Relaxed structures: In0.5Ga0.5P/In0.625Al0.25Ga0.125As0.25P0.75 on GaAs(001)

Each layer is strained to the substrate's lattice, and an alloy is one quasirandom cell.

Bulk In0.625Al0.25Ga0.125As0.25P0.75, strained in its (001) plane (4 Al, 4 As, 2 Ga, 10 In and 12 P atoms), relaxed in r2SCAN+rVV10:
32
Lattice="7.9917 0 0 0 7.9917 0 0 0 11.7762" pbc="T T T"
In 4.04 4.062 0.702
Ga 7.951 4.078 0.696
In 7.989 7.925 0.742
In 3.996 7.912 0.761
As 1.902 4.107 2.171
P 6.1 4.124 2.172
P 1.977 7.874 2.285
P 6.012 7.88 2.286
In 6.071 2.033 3.625
In 1.925 1.984 3.669
Ga 1.965 6.003 3.698
Al 6.027 5.974 3.658
P 4.004 5.995 4.938
P 7.983 5.917 5.053
As 4.009 1.965 5.17
P 7.981 2.072 5.279
Al 0.001 4.058 6.541
In 3.994 4.093 6.592
In 7.988 7.921 6.633
In 4 7.861 6.678
As 1.885 4.116 8.081
As 6.106 4.116 8.08
P 1.974 7.883 8.203
P 6.017 7.88 8.201
In 1.963 2.003 9.606
In 6.026 1.995 9.594
Al 1.962 6.004 9.609
Al 6.026 6.008 9.602
P 3.999 6 10.853
P 7.983 5.92 10.965
P 4.001 1.98 11.084
P 7.984 2.089 11.193

A superlattice of the two layers (5 Al, 6 As, 16 Ga, 27 In and 42 P atoms), relaxed in r2SCAN:
96
Lattice="7.9917 0 0 0 7.9917 0 0 0 34.6609" pbc="T T T"
Ga 4.009 4.092 0.63
Ga 7.974 4.061 0.601
Ga 4.027 7.889 0.626
In 7.962 7.943 0.66
P 1.992 4.039 1.885
P 5.994 4.116 1.967
P 2.118 7.968 1.995
P 5.874 7.873 2.097
In 2.049 2.044 3.439
In 5.953 2.039 3.445
In 2.026 5.964 3.505
Ga 5.956 5.951 3.463
P 7.869 5.991 4.834
P 0.006 1.993 4.914
P 4.113 5.886 4.945
P 4 2.113 5.044
Ga 4.039 4.033 6.408
In 7.956 4.021 6.404
In 4.035 7.965 6.404
In 7.947 7.96 6.408
P 2.111 4.102 7.767
P 5.885 3.996 7.885
P 1.998 7.88 7.884
P 5.987 0.007 8.002
In 2.04 2.031 9.234
Ga 2.042 5.952 9.228
Ga 5.958 5.963 9.242
Ga 5.949 2.036 9.255
P 0.005 5.878 10.482
P 7.886 2.116 10.583
P 4.001 5.992 10.62
P 4.102 1.988 10.722
Ga 7.954 4.03 11.949
In 7.967 7.962 11.92
Ga 4.029 4.019 11.972
Ga 4.036 7.955 12.01
P 1.991 3.984 13.207
P 2.074 0.013 13.32
P 5.995 4.091 13.33
P 5.936 7.885 13.425
In 1.992 2.039 14.824
In 5.996 2.018 14.814
In 1.999 5.954 14.775
Ga 5.989 5.959 14.787
P 7.89 5.898 16.204
P 4.096 5.978 16.178
P 3.999 1.982 16.337
P 7.982 2.092 16.381
Ga 7.927 4.058 17.699
In 7.97 7.927 17.723
In 4.058 4.034 17.765
In 4.016 7.921 17.797
As 1.884 4.106 19.174
P 6.114 4.101 19.22
P 1.963 7.868 19.275
P 6.029 7.889 19.318
In 1.915 1.977 20.671
In 6.078 2.023 20.677
Ga 1.956 6.003 20.702
Al 6.032 5.972 20.677
P 3.999 5.993 21.947
P 7.984 5.916 22.072
As 3.994 1.963 22.186
P 0.003 2.069 22.311
Al 0.004 4.059 23.562
In 3.989 4.093 23.607
In 3.996 7.858 23.694
In 7.99 7.916 23.655
As 1.882 4.119 25.103
As 6.106 4.117 25.096
P 1.973 7.884 25.222
P 6.017 7.881 25.215
In 1.956 2.003 26.625
In 6.032 1.995 26.613
Al 1.957 6.009 26.625
Al 6.031 6.012 26.617
P 3.998 6.006 27.852
P 7.985 5.929 27.991
P 3.999 1.978 28.089
P 7.984 2.086 28.227
In 4.033 4.067 29.467
Ga 7.955 4.084 29.498
In 3.99 7.91 29.54
In 0.003 7.924 29.569
P 6.079 4.139 30.942
As 1.92 4.115 30.963
P 2.001 7.877 31.102
P 5.987 7.876 31.083
In 6.03 2.051 32.38
In 1.966 2.001 32.476
Ga 1.999 5.997 32.509
Al 5.999 5.966 32.452
P 7.979 5.918 33.79
P 4.012 5.977 33.83
As 4.036 2.005 34.023
P 7.957 2.092 33.984
